Relaxed point defects in ZrO2 (Pca21)

Each is one defect in a periodic cell, named by the atoms that it adds and removes. Nearby atoms may have rearranged, and its site needn't be the most stable one. Unless it was free, the lattice is the bulk crystal's, which may come from another functional.

Cl in place of one O atom (ClO63Zr32, charge -1), loosely relaxed in r2SCAN:
96
Lattice="10.5737 0 0 5.2868 -10.1458 0 5.2868 0 -10.1966" pbc="T T T"
Zr 16.036 -8.972 -10.17
Zr 18.647 -6.247 -10.187
Zr 8.121 -1.22 -10.189
Zr 13.273 -1.314 -10.08
O 19.958 -9.978 -8.958
O 9.26 -4.674 -8.972
O 6.768 -0.161 -8.957
O 14.743 -10.046 -8.89
O 11.901 -5.224 -8.936
O 17.225 -5.244 -8.926
O 14.582 -4.916 -8.939
O 11.562 -2.561 -8.855
O 12.09 -0.042 -8.919
O 16.564 -7.909 -8.357
O 13.899 -7.322 -8.382
O 5.998 -2.851 -8.398
O 8.597 -7.093 -8.316
O 8.664 -2.155 -8.291
O 13.98 -2.201 -8.309
Cl 11.136 -7.991 -8.147
Zr 18.368 -8.877 -7.662
Zr 15.668 -6.224 -7.652
Zr 7.686 -3.846 -7.669
Zr 5.141 -1.155 -7.658
Zr 13.289 -9.102 -7.606
Zr 12.904 -3.878 -7.593
Zr 10.309 -5.786 -7.537
Zr 10.506 -1.384 -7.542
O 9.208 -9.889 -6.394
O 6.483 -5.254 -6.385
O 14.443 -4.866 -6.372
O 6.584 -0.21 -6.394
O 11.853 -0.17 -6.391
O 14.541 -9.999 -6.324
O 11.916 -5.424 -6.261
O 9.038 -4.799 -6.279
O 7.235 -7.97 -5.794
O 15.18 -7.279 -5.825
O 7.191 -2.876 -5.824
O 12.509 -2.81 -5.842
O 4.604 -2.139 -5.82
O 12.623 -8.064 -5.721
O 9.881 -7.166 -5.717
O 9.874 -2.131 -5.693
Zr 16.052 -8.993 -5.095
Zr 10.783 -8.903 -5.128
Zr 8.074 -6.28 -5.071
Zr 13.417 -6.285 -5.073
Zr 5.414 -3.885 -5.12
Zr 10.779 -3.898 -5.147
Zr 8.084 -1.199 -5.081
Zr 13.418 -1.129 -5.129
O 14.631 -9.959 -3.803
O 9.364 -9.931 -3.83
O 6.672 -5.29 -3.841
O 12.019 -5.26 -3.782
O 9.358 -4.9 -3.818
O 14.641 -4.902 -3.816
O 6.696 -0.199 -3.815
O 12.006 -0.193 -3.841
O 11.272 -7.962 -3.258
O 5.979 -2.897 -3.313
O 11.304 -2.888 -3.257
O 3.349 -2.191 -3.316
O 8.623 -2.219 -3.295
O 5.986 -7.997 -3.241
O 8.603 -7.252 -3.22
O 13.927 -7.288 -3.227
Zr 5.105 -6.29 -2.552
Zr 10.413 -6.25 -2.557
Zr 7.773 -3.937 -2.623
Zr 5.123 -1.19 -2.583
Zr 10.365 -1.247 -2.58
Zr 7.781 -8.982 -2.549
Zr 13.031 -8.991 -2.538
Zr 13.056 -3.876 -2.542
O 9.127 -9.971 -1.251
O 14.385 -10.022 -1.283
O 6.521 -5.316 -1.295
O 11.775 -5.263 -1.26
O 3.864 -4.937 -1.289
O 9.133 -4.904 -1.282
O 1.221 -0.272 -1.329
O 6.454 -0.201 -1.253
O 7.224 -2.905 -0.916
O 4.525 -2.238 -0.823
O 7.18 -8.005 -0.702
O 12.5 -7.943 -0.719
O 4.556 -7.318 -0.711
O 9.841 -7.275 -0.716
O 1.934 -2.911 -0.689
O 9.838 -2.207 -0.712
Zr 5.382 -9.106 -0.184
Zr 5.486 -3.881 -0.118
Zr 8.085 -6.285 -0.016
Zr 10.689 -3.91 -0.014

Cl in place of one O atom (ClO63Zr32, charge -3), loosely relaxed in r2SCAN:
96
Lattice="10.5737 0 0 5.2868 -10.1458 0 5.2868 0 -10.1966" pbc="T T T"
Zr 18.655 -6.234 -10.192
Zr 8.158 -1.225 -10.173
Zr 13.281 -1.323 -10.087
O 19.938 -10.007 -8.983
O 12.062 -0.062 -8.96
O 14.734 -10.051 -8.894
O 17.223 -5.257 -8.903
O 11.883 -5.227 -8.91
O 14.576 -4.906 -8.929
O 9.255 -4.684 -8.944
O 6.783 -0.166 -8.922
O 11.531 -2.589 -8.835
O 16.548 -7.917 -8.4
O 13.878 -7.318 -8.397
O 8.596 -7.104 -8.353
O 5.986 -2.862 -8.37
O 13.956 -2.205 -8.29
Cl 11.115 -7.982 -8.177
O 8.656 -2.181 -8.246
Zr 18.389 -8.901 -7.755
Zr 15.663 -6.23 -7.667
Zr 5.135 -1.144 -7.674
Zr 13.267 -9.089 -7.605
Zr 7.668 -3.874 -7.623
Zr 12.886 -3.884 -7.575
Zr 10.265 -5.819 -7.49
Zr 10.481 -1.42 -7.528
O 14.529 -10.024 -6.353
O 9.2 -9.892 -6.422
O 6.416 -5.254 -6.355
O 14.411 -4.867 -6.358
O 6.564 -0.205 -6.383
O 11.863 -0.198 -6.424
O 11.887 -5.427 -6.235
O 8.979 -4.857 -6.231
O 17.818 -7.971 -5.987
O 15.119 -7.318 -5.923
O 7.185 -2.861 -5.812
O 12.489 -2.815 -5.828
O 4.588 -2.138 -5.822
O 12.604 -8.058 -5.721
O 9.849 -7.185 -5.678
O 9.867 -2.138 -5.669
Zr 16.081 -8.976 -5.196
Zr 10.763 -8.908 -5.121
Zr 13.423 -6.281 -5.067
Zr 5.405 -3.879 -5.079
Zr 10.757 -3.903 -5.094
Zr 8.078 -1.182 -5.078
Zr 13.424 -1.121 -5.136
Zr 7.977 -6.405 -4.936
O 9.347 -9.949 -3.866
O 14.623 -9.887 -3.85
O 11.948 -0.169 -3.862
O 12.039 -5.256 -3.764
O 6.728 -5.146 -3.829
O 9.381 -4.913 -3.787
O 14.673 -4.944 -3.802
O 6.695 -0.185 -3.815
O 6.238 -7.664 -3.716
O 11.299 -7.963 -3.253
O 5.988 -2.834 -3.3
O 3.349 -2.199 -3.332
O 8.645 -2.164 -3.289
O 13.969 -7.31 -3.237
O 11.313 -2.862 -3.225
O 8.651 -7.269 -3.148
Zr 7.812 -3.879 -2.617
Zr 5.098 -1.145 -2.589
Zr 10.399 -1.117 -2.571
Zr 7.599 -8.973 -2.481
Zr 13.053 -9.004 -2.539
Zr 5.13 -6.399 -2.495
Zr 10.423 -6.263 -2.542
Zr 13.052 -3.863 -2.524
O 14.339 -10.091 -1.269
O 9.152 -9.941 -1.259
O 6.542 -5.325 -1.289
O 11.788 -5.278 -1.251
O 3.892 -4.919 -1.285
O 9.154 -4.883 -1.271
O 6.46 -0.21 -1.272
O 1.358 -0.474 -1.228
O 7.228 -2.927 -0.886
O 4.54 -2.237 -0.825
O 7.191 -7.97 -0.692
O 12.51 -7.953 -0.724
O 4.537 -7.278 -0.687
O 9.86 -7.239 -0.679
O 9.853 -2.218 -0.684
O 1.983 -2.986 -0.628
Zr 5.435 -9.118 -0.255
Zr 5.48 -3.906 -0.12
Zr 10.735 -8.98 -0.002
Zr 8.098 -6.247 -0.007
Zr 10.71 -3.897 -0.007

Cl in place of one O atom (ClO63Zr32, charge -2, atomic moments summing to 0.8 μB), loosely relaxed in r2SCAN:
96
Lattice="10.5737 0 0 5.2868 -10.1458 0 5.2868 0 -10.1966" pbc="T T T"
Zr 16.038 -8.981 -10.172
Zr 18.67 -6.258 -10.179
Zr 8.133 -1.234 -10.182
Zr 13.27 -1.331 -10.078
O 19.966 -9.986 -8.966
O 11.918 -5.203 -8.956
O 9.237 -4.614 -8.992
O 6.764 -0.163 -8.965
O 14.739 -10.042 -8.898
O 17.213 -5.264 -8.939
O 14.586 -4.917 -8.945
O 11.579 -2.553 -8.867
O 12.1 -0.035 -8.939
O 16.551 -7.922 -8.356
O 13.902 -7.317 -8.378
O 6.002 -2.859 -8.402
O 8.573 -7.106 -8.326
O 13.993 -2.199 -8.314
O 8.656 -2.138 -8.278
Cl 11.139 -7.958 -8.178
Zr 18.37 -8.88 -7.671
Zr 15.673 -6.224 -7.664
Zr 7.703 -3.882 -7.662
Zr 5.153 -1.16 -7.667
Zr 13.278 -9.102 -7.616
Zr 12.907 -3.882 -7.603
Zr 10.295 -5.77 -7.52
Zr 10.502 -1.418 -7.525
O 9.216 -9.879 -6.4
O 6.486 -5.266 -6.389
O 14.474 -4.848 -6.379
O 6.586 -0.208 -6.399
O 11.857 -0.162 -6.403
O 14.544 -9.998 -6.333
O 11.987 -5.42 -6.301
O 9.002 -4.742 -6.229
O 12.496 -2.787 -5.867
O 7.236 -7.97 -5.797
O 15.186 -7.279 -5.827
O 7.17 -2.859 -5.817
O 4.6 -2.133 -5.822
O 12.625 -8.066 -5.727
O 9.883 -7.153 -5.713
O 9.882 -2.127 -5.675
Zr 10.776 -3.944 -5.185
Zr 16.053 -8.998 -5.105
Zr 10.787 -8.899 -5.135
Zr 8.077 -6.278 -5.073
Zr 13.429 -6.278 -5.094
Zr 5.422 -3.88 -5.13
Zr 8.087 -1.202 -5.089
Zr 13.416 -1.127 -5.142
O 14.633 -9.964 -3.809
O 9.363 -9.934 -3.834
O 6.669 -5.291 -3.847
O 12.015 -5.283 -3.794
O 9.359 -4.915 -3.8
O 14.639 -4.905 -3.826
O 6.695 -0.202 -3.821
O 12.002 -0.203 -3.849
O 11.266 -7.975 -3.257
O 5.973 -2.906 -3.307
O 11.299 -2.91 -3.257
O 3.344 -2.198 -3.326
O 8.617 -2.22 -3.294
O 5.989 -8.005 -3.249
O 8.601 -7.262 -3.219
O 13.926 -7.297 -3.24
Zr 7.78 -8.992 -2.554
Zr 5.1 -6.301 -2.566
Zr 10.416 -6.26 -2.554
Zr 7.776 -3.944 -2.626
Zr 13.049 -3.887 -2.553
Zr 10.368 -1.261 -2.589
Zr 5.118 -1.197 -2.587
Zr 13.034 -8.995 -2.54
O 9.128 -9.98 -1.257
O 14.385 -10.035 -1.291
O 6.521 -5.334 -1.309
O 11.78 -5.266 -1.269
O 3.872 -4.951 -1.304
O 9.132 -4.912 -1.279
O 1.223 -0.285 -1.336
O 6.452 -0.207 -1.264
O 7.228 -2.916 -0.924
O 4.531 -2.245 -0.826
O 7.188 -8.015 -0.708
O 12.496 -7.942 -0.73
O 4.556 -7.341 -0.739
O 9.841 -7.28 -0.714
O 1.942 -2.918 -0.698
O 9.842 -2.216 -0.717
Zr 5.385 -9.119 -0.189
Zr 5.487 -3.906 -0.115
Zr 8.078 -6.285 -0.012
Zr 10.7 -3.917 -0.014

Cl in place of one O atom (ClO63Zr32, atomic moments summing to 0.7 μB), loosely relaxed in r2SCAN:
96
Lattice="10.5737 0 0 5.2868 -10.1458 0 5.2868 0 -10.1966" pbc="T T T"
Zr 13.389 -6.221 -10.19
O 9.3 -4.86 -8.991
O 14.621 -9.937 -8.945
O 19.928 -9.949 -8.934
O 17.257 -5.279 -8.897
O 11.994 -5.233 -8.898
O 14.63 -4.843 -8.911
O 6.715 -0.18 -8.919
O 11.988 -0.174 -8.943
O 8.525 -7.327 -8.488
O 11.272 -7.976 -8.378
O 16.516 -7.966 -8.364
O 13.906 -7.244 -8.381
O 5.949 -2.876 -8.379
O 11.32 -2.847 -8.435
O 8.629 -2.177 -8.423
O 13.908 -2.15 -8.394
Zr 10.17 -6.361 -7.839
Zr 13.055 -8.933 -7.653
Zr 7.736 -3.868 -7.665
Zr 13.089 -3.804 -7.657
Zr 5.127 -1.166 -7.67
Zr 10.379 -1.181 -7.706
Zr 18.299 -9.009 -7.647
Zr 15.674 -6.241 -7.643
O 8.937 -5.061 -6.509
O 9.126 -9.994 -6.393
O 14.431 -9.941 -6.397
O 6.488 -0.173 -6.38
O 11.767 -0.213 -6.382
O 6.396 -5.245 -6.341
O 14.348 -4.914 -6.333
Cl 11.577 -5.3 -6.198
O 9.773 -7.383 -5.966
O 9.737 -2.212 -6.03
O 17.756 -7.973 -5.857
O 7.174 -2.857 -5.859
O 4.532 -2.227 -5.889
O 12.544 -7.978 -5.777
O 15.163 -7.287 -5.797
O 12.437 -2.83 -5.763
Zr 8.075 -1.159 -5.165
Zr 16.03 -8.999 -5.108
Zr 10.723 -8.942 -5.131
Zr 8.063 -6.283 -5.13
Zr 5.427 -3.875 -5.099
Zr 13.386 -1.179 -5.104
Zr 13.501 -6.347 -4.936
Zr 10.603 -3.405 -4.657
O 9.381 -4.928 -3.857
O 9.388 -9.957 -3.833
O 14.587 -9.924 -3.846
O 6.754 -5.276 -3.802
O 14.744 -4.933 -3.781
O 6.714 -0.227 -3.822
O 12.039 -0.153 -3.812
O 12.093 -5.197 -3.695
O 8.825 -2.352 -3.493
O 6.022 -7.964 -3.28
O 11.327 -7.916 -3.339
O 8.698 -7.284 -3.316
O 6.063 -2.866 -3.306
O 3.415 -2.214 -3.316
O 13.992 -7.275 -3.16
O 11.384 -2.871 -2.89
Zr 13.027 -8.991 -2.568
Zr 7.814 -8.938 -2.553
Zr 10.452 -6.233 -2.567
Zr 7.792 -3.907 -2.584
Zr 5.146 -1.185 -2.572
Zr 10.427 -1.093 -2.554
Zr 5.21 -6.279 -2.495
Zr 13.153 -3.885 -2.479
O 9.182 -9.948 -1.288
O 14.449 -9.921 -1.288
O 6.55 -5.236 -1.252
O 3.916 -4.911 -1.271
O 9.175 -4.86 -1.286
O 1.264 -0.169 -1.265
O 6.518 -0.173 -1.285
O 11.802 -5.265 -1.229
O 12.478 -7.946 -0.775
O 7.236 -2.843 -0.799
O 4.587 -2.195 -0.766
O 7.223 -7.912 -0.746
O 9.861 -7.245 -0.744
O 9.851 -2.151 -0.72
O 4.61 -7.226 -0.631
O 2.01 -2.935 -0.594
Zr 13.316 -6.235 -0.068
Zr 5.468 -8.968 -0.007
Zr 10.725 -8.935 -0.011
Zr 5.473 -3.869 -0.005
Zr 10.744 -3.851 -0.02
Zr 2.813 -1.17 -0.014
Zr 8.095 -1.163 -0.028

Cl in place of one O atom (ClO127Zr64, charge +1), relaxed in r2SCAN:
192
Lattice="0 10.1458 10.1966 0 10.1458 -10.1966 -10.5737 10.1458 0" pbc="T T T"
O -1.219 10.331 -8.994
O -3.904 15.035 -8.933
O -6.521 15.425 -8.924
O -1.98 13.151 -8.315
O -7.221 18.125 -8.346
Zr -0.144 8.982 -7.672
Zr -2.81 11.367 -7.669
Zr -5.457 14.05 -7.654
Zr -8.091 16.409 -7.652
O -1.396 10.376 -6.41
O -4.077 15.051 -6.368
O -6.718 15.406 -6.37
O -9.29 20.082 -6.388
O -3.398 17.459 -5.856
O -0.693 7.983 -5.841
O -3.343 12.341 -5.82
O -5.992 13.038 -5.819
O -8.634 17.39 -5.802
O -6.003 18.08 -5.818
O -8.569 22.443 -5.759
O -0.708 13.14 -5.75
Zr -2.464 8.988 -5.129
Zr -5.121 11.338 -5.11
Zr -7.773 14.041 -5.107
Zr -2.501 14.03 -5.066
Zr -10.419 16.412 -5.102
Zr -5.133 16.397 -5.087
Zr -7.773 19.073 -5.069
Zr -10.387 21.52 -5.132
O -1.212 10.36 -3.852
O -1.213 5.265 -3.816
O -3.857 9.96 -3.834
O -6.498 10.339 -3.82
O -9.158 15.024 -3.819
O -3.869 15.041 -3.806
O -6.514 15.407 -3.813
O -1.214 15.416 -3.8
O -9.159 20.114 -3.833
O -3.855 20.109 -3.82
O -6.5 20.479 -3.807
O -9.13 25.191 -3.804
O -1.927 7.969 -3.297
O -4.583 12.341 -3.276
O -7.232 13.03 -3.273
O -9.864 17.414 -3.268
O -4.579 17.413 -3.268
O -7.228 18.098 -3.253
O -1.933 18.083 -3.309
O -9.867 22.489 -3.279
O -7.208 23.184 -3.265
O -1.957 13.048 -3.244
Zr -0.164 3.883 -2.553
Zr -2.789 6.269 -2.556
Zr -5.441 8.962 -2.559
Zr -0.163 8.985 -2.577
Zr -8.074 11.322 -2.571
Zr -2.804 11.328 -2.564
Zr -8.099 16.389 -2.552
Zr -8.089 21.478 -2.565
Zr -5.459 14.032 -2.545
Zr -0.16 14.04 -2.55
Zr -2.811 16.401 -2.543
Zr -5.446 19.109 -2.545
O -1.412 5.243 -1.269
O -4.062 9.959 -1.278
O -6.709 10.337 -1.258
O -1.422 10.34 -1.292
O -9.355 15.022 -1.266
O -4.082 15.028 -1.265
O -6.726 15.399 -1.263
O -1.431 15.41 -1.261
O -9.351 20.106 -1.284
O -4.069 20.11 -1.273
O -6.712 20.487 -1.268
O -9.357 25.182 -1.267
O -0.726 2.844 -0.724
O -3.343 7.26 -0.72
O -5.989 7.947 -0.74
O -0.712 7.967 -0.734
O -8.675 12.312 -0.717
O -3.357 12.337 -0.724
O -6.023 13.024 -0.723
O -0.71 13.036 -0.721
O -8.642 17.406 -0.715
O -3.361 17.4 -0.721
O -5.998 18.103 -0.719
O -0.71 18.106 -0.748
O -8.634 22.485 -0.734
O -3.345 22.479 -0.717
O -5.987 23.185 -0.719
O -8.619 27.537 -0.705
Zr -10.449 11.212 -0.205
Zr -2.494 3.89 -0.003
Zr -5.131 6.234 -0.035
Zr -7.749 8.938 -0.004
Zr -2.478 8.973 -0.012
Zr -5.108 11.336 -0.013
Zr -7.789 14.02 -0.003
Zr -2.484 14.041 -0.001
Zr -10.404 16.429 -0.034
Zr -5.141 16.396 0.002
Zr -7.766 19.117 -0.009
Zr -2.498 19.095 -0.004
Zr -10.406 21.483 -0.016
Zr -5.131 21.479 -0.004
Zr -7.777 24.18 0
Zr -10.416 26.554 -0.009
O -9.109 9.996 1.232
O -1.319 5.409 1.26
O -3.844 9.968 1.273
O -6.442 10.302 1.302
O -1.21 10.353 1.259
O -9.216 15.021 1.298
O -3.873 15.037 1.28
O -6.537 15.388 1.28
O -1.22 15.42 1.281
O -9.148 20.106 1.268
O -3.859 20.117 1.274
O -6.506 20.479 1.276
O -9.155 25.186 1.281
O -4.599 7.266 1.784
O -4.587 12.344 1.823
O -7.253 12.986 1.822
O -1.937 13.047 1.828
O -9.89 17.399 1.84
O -4.583 17.414 1.818
O -7.228 18.103 1.827
O -1.931 18.115 1.822
O -9.861 22.49 1.817
O -4.583 22.486 1.829
O -7.222 23.183 1.823
O -9.858 27.576 1.817
O -1.963 8.016 1.862
Cl -10.042 12.253 2.052
Zr -2.887 6.32 2.523
Zr -0.161 8.983 2.537
Zr -2.799 11.345 2.534
Zr -5.456 14.039 2.549
Zr -0.158 14.044 2.543
Zr -2.807 16.413 2.543
Zr -5.44 19.117 2.542
Zr -8.092 21.48 2.539
Zr -0.321 4.258 2.639
Zr -5.4 8.936 2.57
Zr -7.881 11.216 2.602
Zr -8.096 16.418 2.552
O -4.048 9.98 3.826
O -1.414 10.36 3.808
O -4.077 15.042 3.823
O -6.728 15.4 3.829
O -1.428 15.423 3.828
O -9.349 20.121 3.807
O -4.048 20.126 3.809
O -6.699 20.491 3.822
O -9.362 25.188 3.827
O -1.482 5.391 3.877
O -6.637 10.288 3.879
O -9.383 15.09 3.865
O -0.689 8.005 4.404
O -3.343 12.347 4.377
O -5.992 13.013 4.356
O -0.7 13.047 4.378
O -8.631 17.432 4.379
O -3.345 17.425 4.369
O -5.982 18.111 4.367
O -8.637 22.488 4.373
Zr -2.48 8.985 5.071
Zr -5.099 11.34 5.113
Zr -7.767 14.034 5.113
Zr -2.477 14.05 5.089
Zr -5.118 16.414 5.094
Zr -7.756 19.123 5.082
Zr -10.409 21.484 5.082
Zr -10.404 16.466 5.161
O -1.229 10.344 6.349
O -9.146 20.108 6.343
O -3.849 15.042 6.373
O -6.489 15.407 6.377
O -4.57 12.34 6.926
O -1.934 13.035 6.916
O -9.843 17.407 6.947
O -4.57 17.407 6.929
O -7.215 18.105 6.916
O -9.876 22.455 6.951
Zr -0.184 8.946 7.584
Zr -2.814 11.345 7.627
Zr -5.44 14.04 7.642
Zr -8.065 16.403 7.654
O -1.431 10.3 8.863
O -4.054 15.028 8.914
O -6.702 15.397 8.921
O -9.335 20.037 8.853

Cl in place of one O atom (ClO63Zr32, charge +1), loosely relaxed in HSE06:
96
Lattice="10.5737 0 0 5.2868 -10.1458 0 5.2868 0 -10.1966" pbc="T T T"
Zr 13.367 -6.289 -10.193
Zr 18.639 -6.267 -10.18
Zr 8.111 -1.216 -10.191
O 19.94 -9.979 -8.992
O 6.761 -0.146 -8.972
O 14.72 -10.001 -8.905
O 11.937 -5.278 -8.896
O 17.232 -5.243 -8.921
O 14.607 -4.908 -8.913
O 9.257 -4.749 -8.924
O 12.033 -0.176 -8.924
O 16.577 -7.943 -8.392
O 13.911 -7.321 -8.388
O 11.282 -2.906 -8.386
O 5.978 -2.841 -8.412
O 13.928 -2.196 -8.386
O 8.596 -7.151 -8.328
O 8.629 -2.136 -8.315
Cl 11.118 -8.037 -8.162
Zr 18.337 -8.923 -7.659
Zr 7.67 -3.821 -7.663
Zr 5.132 -1.149 -7.662
Zr 13.272 -9.085 -7.603
Zr 15.686 -6.255 -7.639
Zr 13.062 -3.884 -7.639
Zr 10.477 -1.226 -7.625
Zr 10.249 -5.9 -7.546
O 9.187 -9.92 -6.406
O 6.467 -5.233 -6.366
O 14.406 -4.905 -6.358
O 6.57 -0.198 -6.396
O 11.834 -0.155 -6.389
O 14.52 -10.007 -6.336
O 11.758 -5.189 -6.333
O 9.08 -4.779 -6.323
O 4.581 -2.184 -5.864
O 12.577 -7.993 -5.771
O 7.226 -7.938 -5.827
O 15.158 -7.294 -5.846
O 9.863 -7.162 -5.76
O 7.187 -2.864 -5.826
O 12.508 -2.834 -5.847
O 9.892 -2.183 -5.79
Zr 16.059 -8.964 -5.081
Zr 10.772 -8.914 -5.133
Zr 8.08 -6.261 -5.061
Zr 13.388 -6.274 -5.074
Zr 5.435 -3.878 -5.081
Zr 8.094 -1.21 -5.087
Zr 13.417 -1.163 -5.122
Zr 10.763 -3.841 -5.019
O 9.381 -9.95 -3.84
O 14.646 -9.974 -3.831
O 6.716 -5.254 -3.806
O 12.036 -5.247 -3.799
O 9.373 -4.894 -3.795
O 14.667 -4.909 -3.803
O 6.714 -0.182 -3.836
O 12.024 -0.184 -3.849
O 6.007 -7.977 -3.258
O 11.291 -7.945 -3.293
O 8.629 -7.265 -3.26
O 13.949 -7.281 -3.279
O 6.013 -2.874 -3.277
O 11.324 -2.888 -3.251
O 3.38 -2.209 -3.309
O 8.655 -2.231 -3.303
Zr 7.799 -8.977 -2.561
Zr 13.038 -8.961 -2.582
Zr 5.126 -1.181 -2.566
Zr 10.397 -1.215 -2.598
Zr 5.124 -6.282 -2.531
Zr 10.41 -6.264 -2.542
Zr 7.767 -3.908 -2.542
Zr 13.09 -3.895 -2.526
O 9.148 -9.979 -1.266
O 14.43 -10 -1.328
O 6.506 -5.278 -1.262
O 11.779 -5.26 -1.267
O 3.866 -4.933 -1.257
O 9.134 -4.911 -1.257
O 1.234 -0.254 -1.343
O 6.507 -0.19 -1.282
O 9.854 -2.206 -0.761
O 7.179 -7.986 -0.726
O 12.499 -7.953 -0.742
O 4.551 -7.318 -0.728
O 9.838 -7.289 -0.738
O 1.946 -2.908 -0.701
O 7.211 -2.896 -0.73
O 4.57 -2.219 -0.749
Zr 5.411 -9.086 -0.203
Zr 10.755 -8.967 -0.01
Zr 5.462 -3.894 -0.029
Zr 10.713 -3.903 -0.015
Zr 8.09 -1.204 -0.003

Cl in place of one O atom (ClO63Zr32, atomic moments summing to 0.7 μB), loosely relaxed in HSE06:
96
Lattice="10.5737 0 0 5.2868 -10.1458 0 5.2868 0 -10.1966" pbc="T T T"
Zr 13.362 -6.282 -10.188
Zr 18.651 -6.275 -10.184
Zr 8.122 -1.233 -10.175
O 19.954 -9.999 -8.997
O 6.758 -0.145 -8.973
O 14.715 -10.002 -8.91
O 17.23 -5.27 -8.923
O 11.969 -5.239 -8.919
O 14.619 -4.917 -8.91
O 9.244 -4.704 -8.946
O 12.036 -0.182 -8.935
O 16.548 -7.965 -8.389
O 13.909 -7.315 -8.375
O 8.564 -7.21 -8.386
O 5.996 -2.855 -8.404
O 11.288 -2.897 -8.383
O 13.943 -2.205 -8.396
O 8.63 -2.133 -8.295
Cl 11.13 -7.998 -8.191
Zr 18.336 -8.932 -7.668
Zr 5.143 -1.163 -7.668
Zr 13.264 -9.086 -7.607
Zr 15.697 -6.259 -7.643
Zr 7.704 -3.88 -7.641
Zr 13.063 -3.891 -7.642
Zr 10.47 -1.23 -7.616
Zr 10.193 -5.905 -7.514
O 9.193 -9.915 -6.411
O 6.483 -5.236 -6.365
O 14.435 -4.889 -6.365
O 6.568 -0.193 -6.403
O 11.837 -0.15 -6.389
O 14.519 -9.987 -6.337
O 11.818 -5.194 -6.325
O 9.107 -4.665 -6.212
O 12.509 -2.818 -5.86
O 4.58 -2.174 -5.86
O 12.571 -7.992 -5.77
O 7.219 -7.924 -5.841
O 15.156 -7.28 -5.837
O 9.849 -7.166 -5.755
O 7.173 -2.847 -5.814
O 9.916 -2.141 -5.764
Zr 16.064 -8.959 -5.089
Zr 10.773 -8.921 -5.135
Zr 13.384 -6.256 -5.093
Zr 8.089 -6.243 -5.067
Zr 5.44 -3.872 -5.087
Zr 8.104 -1.21 -5.093
Zr 13.414 -1.158 -5.129
Zr 10.77 -3.865 -5.041
O 12.022 -0.182 -3.852
O 14.647 -9.966 -3.832
O 9.378 -9.95 -3.841
O 12.027 -5.259 -3.793
O 6.707 -5.248 -3.812
O 9.375 -4.899 -3.759
O 14.654 -4.902 -3.816
O 6.711 -0.183 -3.843
O 6.007 -7.976 -3.262
O 11.28 -7.952 -3.292
O 8.621 -7.267 -3.252
O 13.938 -7.279 -3.284
O 6.003 -2.88 -3.268
O 11.321 -2.891 -3.25
O 3.371 -2.208 -3.308
O 8.643 -2.224 -3.293
Zr 7.796 -8.98 -2.559
Zr 13.036 -8.962 -2.587
Zr 5.121 -1.186 -2.564
Zr 10.397 -1.219 -2.604
Zr 5.113 -6.278 -2.549
Zr 10.405 -6.268 -2.53
Zr 7.767 -3.912 -2.541
Zr 13.08 -3.898 -2.529
O 9.144 -9.987 -1.266
O 14.421 -10.009 -1.332
O 6.504 -5.292 -1.273
O 11.777 -5.258 -1.266
O 3.871 -4.941 -1.273
O 1.234 -0.259 -1.344
O 6.505 -0.195 -1.289
O 9.13 -4.912 -1.242
O 12.487 -7.953 -0.757
O 4.55 -7.332 -0.754
O 9.863 -2.214 -0.763
O 7.183 -7.993 -0.722
O 9.836 -7.296 -0.73
O 1.95 -2.911 -0.704
O 7.216 -2.898 -0.736
O 4.576 -2.222 -0.745
Zr 5.407 -9.095 -0.208
Zr 10.753 -8.977 -0.013
Zr 5.464 -3.917 -0.018
Zr 10.724 -3.909 -0.002
Zr 8.094 -1.212 -0.007
